Relaxed structures: Pm-3m SrZrO3(110) on Pbcn MgTe2O5(001)

3 cells of SrZrO3(110) on 1 of MgTe2O5(001), with [1-11] along [100]; the film is strained by +4.4% and +0.7% in the plane and −1.6% along its normal. The learned potential PET-MAD placed the film on the substrate, for up to three pairs of terminations. DFT then relaxed up to 6 Å on each side of the interface, with the rest of the substrate held and the rest of the film rigid, and the same atoms of each slab alone.

The interface (14 Mg, 133 O, 21 Sr, 28 Te and 21 Zr atoms), relaxed in r2SCAN+rVV10:
217
Lattice="7.2171 0 0 0 10.5865 0 0 0 56" pbc="T T F"
Te 6.075 3.821 7.403
Te 4.749 9.116 7.401
O 4.499 4.698 7.745
O 6.326 9.992 7.743
O 5.9 2.233 8.395
O 4.917 7.529 8.394
O 0.078 4.672 8.62
O 3.526 9.963 8.62
Mg 0.074 0.663 8.94
Mg 3.531 5.957 8.94
O 1.459 2.101 9.151
O 2.141 7.391 9.155
O 2.524 4.588 9.985
O 1.083 9.883 9.987
Te 0.975 3.573 10.166
Te 2.631 8.864 10.168
Te 4.531 1.651 10.259
Te 6.293 6.943 10.259
O 6.136 0.743 10.595
O 4.688 6.036 10.597
O 4.928 3.147 11.329
O 5.9 8.439 11.332
O 3.588 0.653 11.718
Mg 3.588 4.689 11.748
O 0.022 5.948 11.716
Mg 0.018 9.984 11.749
O 2.184 3.142 12.14
O 1.425 8.435 12.14
O 1.075 0.698 12.923
O 2.534 5.991 12.923
Te 2.648 1.641 13.184
Te 0.96 6.934 13.184
Te 6.257 3.653 13.253
Te 4.569 8.946 13.253
O 4.683 4.596 13.513
O 6.142 9.889 13.513
O 5.841 2.166 14.308
O 4.985 7.459 14.308
Mg 0 0.598 14.703
O 0 4.642 14.703
Mg 3.609 5.891 14.703
O 3.609 9.936 14.703
O 1.376 2.166 15.098
O 2.232 7.459 15.098
O 2.534 4.596 15.893
O 1.075 9.889 15.893
Te 4.569 1.641 16.223
Te 0.96 3.653 16.153
Te 6.257 6.934 16.223
Te 2.648 8.946 16.153
O 6.142 0.698 16.483
O 4.683 5.991 16.483
O 4.985 3.128 17.278
O 5.841 8.421 17.278
O 3.609 0.651 17.673
Mg 3.609 4.695 17.673
O 0 5.944 17.673
Mg 0 9.989 17.673
O 2.232 3.128 18.068
O 1.376 8.421 18.068
O 1.075 0.698 18.862
O 2.534 5.991 18.862
Te 2.648 1.641 19.123
Te 0.96 6.934 19.123
Te 6.257 3.653 19.192
Te 4.569 8.946 19.192
O 4.683 4.596 19.453
O 6.142 9.889 19.453
O 5.841 2.166 20.247
O 4.985 7.459 20.247
Mg 0 0.598 20.642
O 0 4.642 20.642
Mg 3.609 5.891 20.642
O 3.609 9.936 20.642
O 1.376 2.166 21.038
O 2.232 7.459 21.038
O 2.534 4.596 21.832
O 1.075 9.889 21.832
Te 0.96 3.653 22.093
Te 2.648 8.946 22.093
Te 4.569 1.641 22.162
Te 6.257 6.934 22.162
O 6.153 0.7 22.436
O 4.691 5.975 22.417
O 5.001 3.124 23.188
O 5.806 8.424 23.184
O 3.575 0.602 23.554
Mg 3.662 4.654 23.583
Mg 7.172 9.963 23.619
O 7.149 5.955 23.762
O 2.278 3.118 23.955
O 1.285 8.377 23.983
O 1.038 0.721 24.811
O 2.587 6.081 24.863
Te 2.671 1.633 25.032
Te 0.926 6.91 25.109
Te 6.349 3.582 25.215
O 4.759 4.56 25.349
Te 4.484 8.861 25.319
O 6.036 9.89 25.574
O 0.168 4.852 26.308
Mg 3.8 5.82 26.439
O 3.107 9.779 26.435
Mg 7.142 0.759 26.512
O 5.91 2.315 26.525
O 4.857 7.479 26.5
O 1.516 2.46 26.693
O 2.648 5.049 27.826
Te 1.175 3.866 27.908
O 0.809 0.119 28.232
Te 2.748 10.423 28.273
O 2.394 8.652 28.85
O 2.259 2.831 29.356
O 4.88 9.751 29.384
O 0.159 6.071 29.487
Sr 7.187 8.62 29.609
Sr 4.76 1.612 30.531
Sr 2.472 5.401 30.458
O 2.521 0.114 30.642
Zr 1.125 1.702 30.633
O 6.841 3.2 30.604
Zr 6.076 5.196 30.61
O 4.65 6.806 30.6
Zr 3.709 8.647 30.565
O 6.886 0.437 31.489
O 4.349 4.051 31.486
O 2.039 7.671 31.573
O 1.977 2.418 32.227
O 4.512 9.361 32.245
O 6.898 5.777 32.264
O 4.717 1.614 33.238
Zr 3.578 3.464 33.28
Zr 1.181 7.012 33.299
Zr 6.031 10.436 33.271
Sr 2.571 0.033 33.404
O 2.353 5.195 33.355
Sr 0.11 3.581 33.511
Sr 4.941 7.105 33.486
O 7.12 8.661 33.509
O 7.195 0.792 34.757
O 2.384 2.556 34.757
O 4.79 4.32 34.757
O 7.195 6.085 34.757
O 2.384 7.849 34.757
O 4.79 9.614 34.757
Zr 1.181 1.674 36.197
Sr 4.79 1.674 36.197
O 7.195 3.438 36.197
Sr 2.384 5.203 36.197
Zr 5.992 5.203 36.197
O 4.79 6.967 36.197
Zr 3.587 8.732 36.197
Sr 7.195 8.732 36.197
O 2.384 10.496 36.197
O 7.195 0.792 37.637
O 2.384 2.556 37.637
O 4.79 4.32 37.637
O 7.195 6.085 37.637
O 2.384 7.849 37.637
O 4.79 9.614 37.637
O 4.79 1.674 39.078
Zr 3.587 3.438 39.078
Sr 7.195 3.438 39.078
O 2.384 5.203 39.078
Zr 1.181 6.967 39.078
Sr 4.79 6.967 39.078
O 7.195 8.732 39.078
Sr 2.384 10.496 39.078
Zr 5.992 10.496 39.078
O 7.195 0.792 40.518
O 2.384 2.556 40.518
O 4.79 4.32 40.518
O 7.195 6.085 40.518
O 2.384 7.849 40.518
O 4.79 9.614 40.518
Zr 1.181 1.674 41.958
Sr 4.79 1.674 41.958
O 7.195 3.438 41.958
Sr 2.384 5.203 41.958
Zr 5.992 5.203 41.958
O 4.79 6.967 41.958
Zr 3.587 8.732 41.958
Sr 7.195 8.732 41.958
O 2.384 10.496 41.958
O 7.195 0.792 43.399
O 2.384 2.556 43.399
O 4.79 4.32 43.399
O 7.195 6.085 43.399
O 2.384 7.849 43.399
O 4.79 9.614 43.399
Sr 2.518 0.047 44.722
Sr 0.113 3.575 44.722
Sr 4.924 7.104 44.722
O 4.708 1.609 44.848
O 2.303 5.138 44.848
O 7.114 8.667 44.848
Zr 3.607 3.45 44.879
Zr 1.201 6.979 44.879
Zr 6.012 10.508 44.879
O 2.047 2.317 45.907
O 6.858 5.846 45.907
O 4.453 9.375 45.907
O 6.879 0.54 46.601
O 4.473 4.069 46.601
O 2.067 7.598 46.601
Zr 1.314 1.791 47.633
Zr 6.125 5.32 47.633
Zr 3.72 8.848 47.633
Sr 4.843 1.711 47.713
O 7.017 3.306 47.681
Sr 2.438 5.239 47.713
O 4.612 6.835 47.681
Sr 0.032 8.768 47.713
O 2.206 10.364 47.681
O 2.681 2.722 48.598
O 0.275 6.251 48.598
O 5.087 9.78 48.598

The strained slab of Pm-3m SrZrO3(110) alone (63 O, 21 Sr and 21 Zr atoms), relaxed in r2SCAN+rVV10:
105
Lattice="7.2171 0 0 0 10.5865 0 0 0 33.6" pbc="T T F"
O 2.67 2.715 7.28
O 0.265 6.244 7.28
O 5.076 9.773 7.28
Sr 4.838 1.715 8.17
O 7.013 3.307 8.211
Sr 2.434 5.245 8.17
O 4.607 6.834 8.209
Sr 0.028 8.774 8.171
O 2.204 10.364 8.214
Zr 1.306 1.791 8.251
Zr 6.117 5.32 8.25
Zr 3.712 8.848 8.251
O 6.883 0.546 9.284
O 4.477 4.075 9.284
O 2.072 7.604 9.284
O 2.051 2.329 9.968
O 6.862 5.859 9.967
O 4.459 9.384 9.967
O 4.714 1.616 11.019
Zr 3.605 3.456 11.005
O 2.309 5.146 11.02
Zr 1.199 6.985 11.005
O 7.122 8.675 11.021
Zr 6.011 10.514 11.005
Sr 2.509 0.051 11.15
Sr 0.103 3.581 11.152
Sr 4.914 7.109 11.152
O 7.195 0.791 12.48
O 2.383 2.556 12.48
O 4.789 4.32 12.48
O 7.195 6.085 12.48
O 2.383 7.849 12.48
O 4.789 9.614 12.48
Zr 1.181 1.674 13.92
Sr 4.789 1.674 13.92
O 7.195 3.438 13.92
Sr 2.383 5.202 13.92
Zr 5.992 5.202 13.92
O 4.789 6.967 13.92
Zr 3.586 8.731 13.92
Sr 7.195 8.731 13.92
O 2.383 10.496 13.92
O 7.195 0.791 15.36
O 2.383 2.556 15.36
O 4.789 4.32 15.36
O 7.195 6.085 15.36
O 2.383 7.849 15.36
O 4.789 9.614 15.36
O 4.789 1.674 16.801
Zr 3.586 3.438 16.801
Sr 7.195 3.438 16.801
O 2.383 5.202 16.801
Zr 1.181 6.967 16.801
Sr 4.789 6.967 16.801
O 7.195 8.731 16.801
Sr 2.383 10.496 16.801
Zr 5.992 10.496 16.801
O 7.195 0.791 18.241
O 2.383 2.556 18.241
O 4.789 4.32 18.241
O 7.195 6.085 18.241
O 2.383 7.849 18.241
O 4.789 9.614 18.241
Zr 1.181 1.674 19.681
Sr 4.789 1.674 19.681
O 7.195 3.438 19.681
Sr 2.383 5.202 19.681
Zr 5.992 5.202 19.681
O 4.789 6.967 19.681
Zr 3.586 8.731 19.681
Sr 7.195 8.731 19.681
O 2.383 10.496 19.681
O 7.195 0.791 21.122
O 2.383 2.556 21.122
O 4.789 4.32 21.122
O 7.195 6.085 21.122
O 2.383 7.849 21.122
O 4.789 9.614 21.122
Sr 2.518 0.046 22.445
Sr 0.112 3.575 22.445
Sr 4.924 7.104 22.445
O 4.708 1.609 22.571
Zr 3.606 3.45 22.602
O 2.302 5.138 22.571
Zr 1.2 6.979 22.602
O 7.114 8.667 22.571
Zr 6.012 10.508 22.602
O 2.047 2.317 23.63
O 6.858 5.846 23.63
O 4.452 9.375 23.63
O 6.878 0.54 24.324
O 4.473 4.069 24.324
O 2.067 7.598 24.324
Sr 4.843 1.71 25.436
Zr 1.313 1.79 25.356
O 7.017 3.306 25.404
Sr 2.437 5.239 25.436
Zr 6.125 5.319 25.356
O 4.611 6.835 25.404
Sr 0.032 8.768 25.436
Zr 3.719 8.848 25.356
O 2.205 10.364 25.404
O 2.681 2.722 26.321
O 0.275 6.251 26.321
O 5.086 9.78 26.321
